Relaxed structures from a DFT study of a free-standing (100) film of 8 cation layers cut from tetragonal (P42/nmc) Hf0.5Zr0.5O2; indexed on a 3.6 × 3.6 × 5.2 Å cell, Hf and Zr in alternate planes, at +1.5% biaxial strain, bare

They can include metastable forms, forms that only their symmetry keeps from distorting, and reference structures, such as a clean host or a free molecule. Many lattices were held, and may come from another functional. Learned potentials proposed many of the starting structures, and made any amorphous part.

A bulk crystal (Hf0.5Zr0.5O2), relaxed in r2SCAN+rVV10 with the lattice of the film's plane held:
{"group": "P2/c", "cell": {"a": 5.071, "b": 5.258, "c": 5.072, "beta": 91.54}, "sites": [["Hf", "2e", 0, 0.244, 0.75], ["O", "4g", 0.2481, 0.0557, 0.4993], ["O", "4g", 0.2502, 0.4459, 0.9932], ["Zr", "2f", 0.5, 0.251, 0.25]]}

A film (8 Hf, 32 O and 8 Zr atoms), relaxed in r2SCAN+rVV10:
48
Lattice="5.2582 0 0 0 7.2676 0 0 0 26.9" pbc="T T F"
O 0.213 1.788 7
O 0.235 5.482 7.009
O 2.65 1.799 7.056
O 2.66 5.474 7.069
Hf 1.352 0.014 7.407
Zr 1.351 3.622 7.381
Hf 4.043 1.809 8.509
Zr 4.053 5.464 8.506
O 5.182 0.021 8.812
O 5.148 3.617 8.75
O 2.663 0.023 8.927
O 2.635 3.614 8.924
O 3.721 1.847 10.635
O 3.687 5.425 10.643
O 1.21 1.836 10.807
O 1.167 5.431 10.773
Hf 2.21 3.645 10.997
Zr 2.182 7.257 10.995
Zr 4.953 1.83 12.258
Hf 4.932 5.439 12.253
O 0.73 3.654 12.491
O 0.678 7.25 12.454
O 3.465 3.653 12.58
O 3.429 7.248 12.585
O 4.418 1.796 14.321
O 4.453 5.47 14.315
O 1.895 1.797 14.41
O 1.945 5.47 14.446
Hf 2.951 0.012 14.647
Zr 2.928 3.623 14.642
Hf 0.414 1.807 15.903
Zr 0.441 5.464 15.906
O 1.457 0.02 16.128
O 1.413 3.616 16.093
O 4.195 0.024 16.257
O 4.16 3.604 16.265
O 5.245 1.837 17.976
O 5.217 5.426 17.973
O 2.698 5.43 18.09
O 2.731 1.835 18.15
Hf 3.837 3.642 18.391
Zr 3.825 7.256 18.394
Zr 1.269 1.831 19.52
Hf 1.268 5.437 19.494
O 5.228 3.65 19.846
O 5.217 7.244 19.831
O 2.407 3.662 19.9
O 2.384 7.237 19.89
